Relaxed structures: Fm-3m RbF(100) on I-42d CuInSe2(110)

6 cells of RbF(100) on 2 of CuInSe2(110), with [011] along [1-10]; the film is strained by +3.5% and −2.0% in the plane and −0.1% along its normal. The learned potential PET-MAD placed the film on the substrate, for up to three pairs of terminations. DFT then relaxed up to 6 Å on each side of the interface, with the rest of the substrate held and the rest of the film rigid, and the same atoms of each slab alone.

The strained slab of Fm-3m RbF(100) alone (42 F and 42 Rb atoms), relaxed in r2SCAN+rVV10:
84
Lattice="4.7131 6.689 0 -9.4933 6.689 0 0 0 30.24" pbc="T T F"
Rb 0.836 1.922 6.742
Rb -2.329 4.152 6.742
Rb 3.192 5.266 6.742
Rb -5.493 6.381 6.742
Rb 0.028 7.496 6.742
Rb -3.137 9.726 6.742
F -1.926 1.364 6.796
F -5.091 3.594 6.796
F 0.43 4.708 6.796
F -8.255 5.823 6.796
F -2.734 6.938 6.796
F -5.898 9.168 6.796
Rb -1.924 1.364 9.545
F 0.835 1.922 9.515
Rb -5.088 3.594 9.545
F -2.33 4.152 9.515
Rb 0.433 4.709 9.545
F 3.191 5.266 9.515
Rb -8.252 5.824 9.545
F -5.494 6.381 9.515
Rb -2.731 6.938 9.545
F 0.027 7.496 9.515
Rb -5.896 9.168 9.545
F -3.137 9.726 9.515
F -1.923 1.363 12.33
Rb 0.838 1.921 12.33
F -5.087 3.593 12.33
Rb -2.327 4.151 12.33
F 0.434 4.708 12.33
Rb 3.194 5.265 12.33
F -8.252 5.823 12.33
Rb -5.491 6.38 12.33
F -2.731 6.938 12.33
Rb 0.03 7.495 12.33
F -5.895 9.167 12.33
Rb -3.134 9.725 12.33
Rb -1.923 1.363 15.122
F 0.838 1.921 15.122
Rb -5.087 3.593 15.122
F -2.327 4.151 15.122
Rb 0.434 4.708 15.122
F 3.194 5.265 15.122
Rb -8.252 5.823 15.122
F -5.491 6.38 15.122
Rb -2.731 6.938 15.122
F 0.03 7.495 15.122
Rb -5.895 9.167 15.122
F -3.134 9.725 15.122
F -1.923 1.363 17.913
Rb 0.838 1.921 17.913
F -5.087 3.593 17.913
Rb -2.327 4.151 17.913
F 0.434 4.708 17.913
Rb 3.194 5.265 17.913
F -8.252 5.823 17.913
Rb -5.491 6.38 17.913
F -2.731 6.938 17.913
Rb 0.03 7.495 17.913
F -5.895 9.167 17.913
Rb -3.134 9.725 17.913
Rb -1.914 1.371 20.702
F 0.835 1.923 20.731
Rb -5.078 3.601 20.702
F -2.33 4.152 20.731
Rb 0.443 4.716 20.702
F 3.191 5.267 20.731
Rb -8.242 5.831 20.702
F -5.494 6.382 20.731
Rb -2.721 6.945 20.702
F 0.027 7.497 20.731
Rb -5.886 9.175 20.702
F -3.138 9.727 20.731
F -1.926 1.361 23.445
F -5.09 3.59 23.445
F 0.431 4.705 23.445
F -8.255 5.82 23.445
F -2.734 6.935 23.445
F -5.898 9.165 23.445
Rb 0.836 1.92 23.498
Rb -2.329 4.15 23.498
Rb 3.192 5.265 23.498
Rb -5.493 6.38 23.498
Rb 0.028 7.495 23.498
Rb -3.136 9.724 23.498
